Relaxed structures: BaBi2F12

In BaBi2F12, one F atom in 24 (site 4 of 6) was replaced by O or Cl. All runs used one cell of 30 atoms, in which the atoms and the lattice relaxed.

BaBi2F12 (P-1), relaxed in r2SCAN+D3(BJ)-ATM (our DFT code):
{"group": "P-1", "cell": {"a": 5.001, "b": 5.013, "c": 9.08, "alpha": 102.06, "beta": 91.42, "gamma": 97.1}, "sites": [["Ba", "1a", 0, 0, 0], ["Bi", "2i", 0.406, 0.3088, 0.7148], ["F", "2i", 0.1172, 0.4612, 0.8541], ["F", "2i", 0.1677, 0.9517, 0.708], ["F", "2i", 0.2369, 0.4069, 0.5399], ["F", "2i", 0.2968, 0.8631, 0.3892], ["F", "2i", 0.3671, 0.3239, 0.2158], ["F", "2i", 0.454, 0.7841, 0.0894]]}

BaBi2F12 (P-1), relaxed in LDA (SIESTA):
{"group": "P-1", "cell": {"a": 4.824, "b": 4.851, "c": 8.836, "alpha": 102.3, "beta": 90.83, "gamma": 97.6}, "sites": [["Ba", "1a", 0, 0, 0], ["Bi", "2i", 0.404, 0.3054, 0.7046], ["F", "2i", 0.0902, 0.4552, 0.8496], ["F", "2i", 0.1581, 0.9266, 0.703], ["F", "2i", 0.2281, 0.4132, 0.5231], ["F", "2i", 0.2769, 0.8777, 0.3995], ["F", "2i", 0.3713, 0.2999, 0.2206], ["F", "2i", 0.4601, 0.776, 0.0844]]}

O substituting for F (site 4 of 6) in BaBi2F12 (P-1), 1 in 24, spin-polarized, relaxed in r2SCAN+D3(BJ) (our DFT code):
30
Lattice="-4.1558 -5.132 -0.0837 5.7996 -4.7054 0.4758 -1.3806 3.3369 8.7059" pbc="T T T"
Ba 5.781 -4.709 0.502
F -1.778 -6.283 0.871
F 3.163 -6.018 1.187
F -0.316 -2.517 1.354
F 0.521 -7.482 1.541
F -2.696 -3.857 1.864
F 2.231 -3.626 2.207
Bi -1.96 -2.089 2.517
F -1.065 -0.268 2.542
F -0.206 -5.203 2.7
Bi 3.037 -1.868 2.763
F 1.373 -1.206 3.585
O 2.087 -6.198 3.903
F -1.031 -2.832 4.09
F 3.863 -2.582 4.394
F -3.556 -3.84 4.673
F 1.391 -3.712 4.986
F -1.885 -0.331 5.355
F -1.082 -5.264 5.503
Bi -2.764 -4.62 6.303
F 0.497 -1.286 6.315
F 1.313 -6.236 6.585
Bi 2.209 -4.432 6.618
F -1.973 -2.88 6.914
F 2.976 -2.676 7.22
F -0.268 0.969 7.505
F 0.547 -3.963 7.733
F -2.944 -0.469 7.945
F 2.015 -0.247 8.196
Ba -0.552 -1.569 8.877

O substituting for F (site 4 of 6) in BaBi2F12 (P-1), 1 in 24, spin-polarized, relaxed in rVV10 (our DFT code):
30
Lattice="-4.1844 -5.1759 -0.0834 5.828 -4.7363 0.4825 -1.3839 3.3586 8.785" pbc="T T T"
Ba -0.019 -0.007 0.031
F -1.779 -6.32 0.86
F 3.156 -6.053 1.185
F -0.298 -2.534 1.356
F 0.551 -7.551 1.553
F -2.711 -3.924 1.883
F 2.226 -3.675 2.231
Bi -1.984 -2.109 2.554
F -1.071 -0.247 2.571
F -0.17 -5.233 2.742
Bi 3.057 -1.883 2.799
F 1.357 -1.196 3.629
O 2.055 -6.27 3.985
F -1.017 -2.867 4.152
F 3.889 -2.617 4.471
F -3.6 -3.855 4.686
F 1.376 -3.744 4.997
F -1.869 -0.35 5.386
F -1.063 -5.314 5.534
Bi -2.779 -4.653 6.352
F 0.492 -1.315 6.365
F 1.3 -6.31 6.648
Bi 2.218 -4.465 6.67
F -1.979 -2.87 6.967
F 2.995 -2.667 7.279
F -0.294 0.98 7.583
F 0.516 -3.989 7.807
F -2.959 -0.481 8.037
F 2.034 -0.251 8.29
Ba -0.559 -1.578 8.959

O substituting for F (site 4 of 6) in BaBi2F12 (P-1), 1 in 24, spin-polarized, relaxed in r2SCAN+D3(BJ)-ATM (our DFT code):
30
Lattice="-4.1632 -5.1408 -0.0854 5.8073 -4.711 0.4758 -1.3813 3.3438 8.7211" pbc="T T T"
Ba 5.788 -4.714 0.502
F -1.785 -6.292 0.871
F 3.166 -6.024 1.187
F -0.321 -2.522 1.352
F 0.516 -7.493 1.538
F -2.704 -3.859 1.862
F 2.231 -3.628 2.208
Bi -1.964 -2.093 2.516
F -1.067 -0.272 2.542
F -0.209 -5.214 2.698
Bi 3.039 -1.869 2.762
F 1.377 -1.208 3.588
O 2.093 -6.208 3.905
F -1.034 -2.836 4.088
F 3.867 -2.583 4.393
F -3.56 -3.846 4.687
F 1.394 -3.717 5.001
F -1.891 -0.33 5.367
F -1.087 -5.269 5.515
Bi -2.768 -4.626 6.317
F 0.499 -1.282 6.329
F 1.315 -6.24 6.598
Bi 2.213 -4.436 6.633
F -1.975 -2.886 6.928
F 2.982 -2.681 7.235
F -0.264 0.973 7.521
F 0.552 -3.966 7.749
F -2.945 -0.47 7.959
F 2.02 -0.246 8.21
Ba -0.552 -1.57 8.892

O substituting for F (site 4 of 6) in BaBi2F12 (P-1), 1 in 24, spin-polarized, relaxed in LDA (SIESTA):
30
Lattice="-4.002 -4.9343 -0.0539 5.6205 -4.5561 0.515 -1.3184 3.1534 8.416" pbc="T T T"
Ba 5.58 -4.569 0.542
F -1.642 -6.059 0.854
F 3.089 -5.842 1.183
F -0.2 -2.402 1.39
F 0.67 -7.176 1.614
F -2.552 -3.816 1.868
F 2.218 -3.61 2.184
F -1.01 -0.136 2.522
Bi -1.91 -1.992 2.563
F -0.101 -4.917 2.726
Bi 2.958 -1.804 2.795
F 1.228 -1.107 3.565
O 1.959 -5.939 4.093
F -0.938 -2.797 4.132
F -3.457 -3.637 4.383
F 3.776 -2.595 4.444
F 1.332 -3.612 4.669
F -1.626 -0.389 5.151
F -0.908 -5.187 5.267
Bi -2.641 -4.504 6.034
F 0.501 -1.424 6.083
Bi 2.166 -4.401 6.329
F 1.236 -6.238 6.431
F -1.927 -2.698 6.653
F 2.839 -2.581 6.981
F -0.342 0.841 7.241
F 0.44 -3.927 7.436
F -2.875 -0.501 7.723
F 1.958 -0.27 7.976
Ba -0.511 -1.577 8.61

Cl substituting for F (site 4 of 6) in BaBi2F12 (P-1), 1 in 24, relaxed in r2SCAN+D3(BJ) (our DFT code):
30
Lattice="-4.2457 -5.1965 -0.161 5.852 -4.6983 0.5232 -1.2942 3.4114 9.1467" pbc="T T T"
Ba 5.838 -4.688 0.54
F -1.915 -6.33 0.793
F 3.296 -6.011 1.175
F -0.293 -2.581 1.317
F 0.408 -7.506 1.505
F -2.756 -3.843 1.772
F 2.192 -3.621 2.145
Bi -1.93 -2.125 2.463
F -0.994 -0.323 2.52
F -0.415 -5.248 2.651
Bi 2.964 -1.871 2.756
F 1.332 -1.246 3.655
F -1.018 -2.899 4.033
Cl 1.96 -6.087 4.069
F 3.755 -2.637 4.385
F -3.553 -3.953 5.046
F 1.386 -3.592 5.56
F -1.859 -0.233 5.68
F -1.082 -5.31 5.811
Bi -2.721 -4.643 6.684
F 0.601 -1.24 6.812
F 1.427 -6.138 7.046
Bi 2.344 -4.337 7.103
F -1.883 -2.908 7.26
F 3.154 -2.591 7.668
F -0.13 1.036 7.962
F 0.705 -3.909 8.278
F -2.796 -0.427 8.328
F 2.181 -0.183 8.646
Ba -0.469 -1.557 9.314

Cl substituting for F (site 4 of 6) in BaBi2F12 (P-1), 1 in 24, relaxed in rVV10 (our DFT code):
30
Lattice="-4.2773 -5.2298 -0.1616 5.89 -4.7237 0.5217 -1.3046 3.434 9.18" pbc="T T T"
Ba 5.868 -4.709 0.54
F -1.941 -6.371 0.776
F 3.318 -6.037 1.158
F -0.26 -2.6 1.324
F 0.429 -7.553 1.511
F -2.786 -3.901 1.788
F 2.197 -3.682 2.189
Bi -1.939 -2.148 2.494
F -0.996 -0.299 2.554
F -0.414 -5.251 2.673
Bi 2.975 -1.882 2.789
F 1.313 -1.236 3.71
Cl 1.934 -6.126 4.097
F -1.01 -2.925 4.107
F 3.796 -2.649 4.455
F -3.594 -3.949 5.009
F 1.366 -3.609 5.53
F -1.849 -0.249 5.656
F -1.069 -5.351 5.797
Bi -2.745 -4.664 6.68
F 0.587 -1.267 6.808
F 1.424 -6.199 7.061
Bi 2.363 -4.358 7.104
F -1.885 -2.894 7.271
F 3.186 -2.569 7.662
F -0.164 1.05 7.983
F 0.684 -3.928 8.308
F -2.802 -0.43 8.374
F 2.186 -0.188 8.693
Ba -0.466 -1.567 9.344

Cl substituting for F (site 4 of 6) in BaBi2F12 (P-1), 1 in 24, relaxed in r2SCAN+D3(BJ)-ATM (our DFT code):
30
Lattice="-4.2518 -5.2038 -0.1634 5.8579 -4.7027 0.5255 -1.2936 3.4171 9.1869" pbc="T T T"
Ba 5.845 -4.693 0.541
F -1.918 -6.336 0.793
F 3.291 -6.016 1.181
F -0.3 -2.584 1.312
F 0.404 -7.518 1.504
F -2.762 -3.844 1.772
F 2.191 -3.622 2.145
Bi -1.936 -2.127 2.463
F -0.996 -0.326 2.518
F -0.413 -5.26 2.651
Bi 2.968 -1.873 2.758
F 1.337 -1.246 3.657
F -1.018 -2.905 4.028
Cl 1.968 -6.094 4.088
F 3.757 -2.64 4.386
F -3.554 -3.954 5.087
F 1.393 -3.595 5.597
F -1.862 -0.229 5.716
F -1.086 -5.313 5.846
Bi -2.723 -4.647 6.723
F 0.604 -1.237 6.853
F 1.429 -6.14 7.081
Bi 2.348 -4.341 7.143
F -1.884 -2.913 7.301
F 3.159 -2.596 7.712
F -0.126 1.039 8.004
F 0.708 -3.912 8.317
F -2.8 -0.43 8.365
F 2.188 -0.182 8.686
Ba -0.47 -1.557 9.354

Cl substituting for F (site 4 of 6) in BaBi2F12 (P-1), 1 in 24, relaxed in LDA (SIESTA):
30
Lattice="-4.0853 -5.0011 -0.1501 5.6947 -4.5738 0.4916 -1.2842 3.3078 8.753" pbc="T T T"
Ba 1.598 -9.559 0.358
F -1.75 -6.131 0.697
F 3.282 -5.881 1.066
F -0.109 -2.472 1.342
F 0.552 -7.228 1.508
F -2.624 -3.839 1.778
F 2.192 -3.653 2.138
Bi -1.825 -2.071 2.466
F -0.955 -0.197 2.503
F -0.362 -4.952 2.624
Bi 2.878 -1.829 2.738
F 1.196 -1.167 3.606
Cl 1.812 -5.853 3.916
F -0.938 -2.793 4.124
F 3.674 -2.602 4.416
F -3.477 -3.724 4.604
F 1.244 -3.464 5.128
F -1.695 -0.269 5.348
F -0.937 -5.166 5.45
Bi -2.636 -4.459 6.273
F 0.547 -1.302 6.409
F 1.389 -6.056 6.686
Bi 2.288 -4.199 6.679
F -1.84 -2.672 6.873
F 3.041 -2.388 7.228
F -0.267 0.974 7.556
F 0.577 -3.809 7.845
F -2.766 -0.359 8.033
F 2.046 -0.167 8.308
Ba -0.454 -1.509 8.89
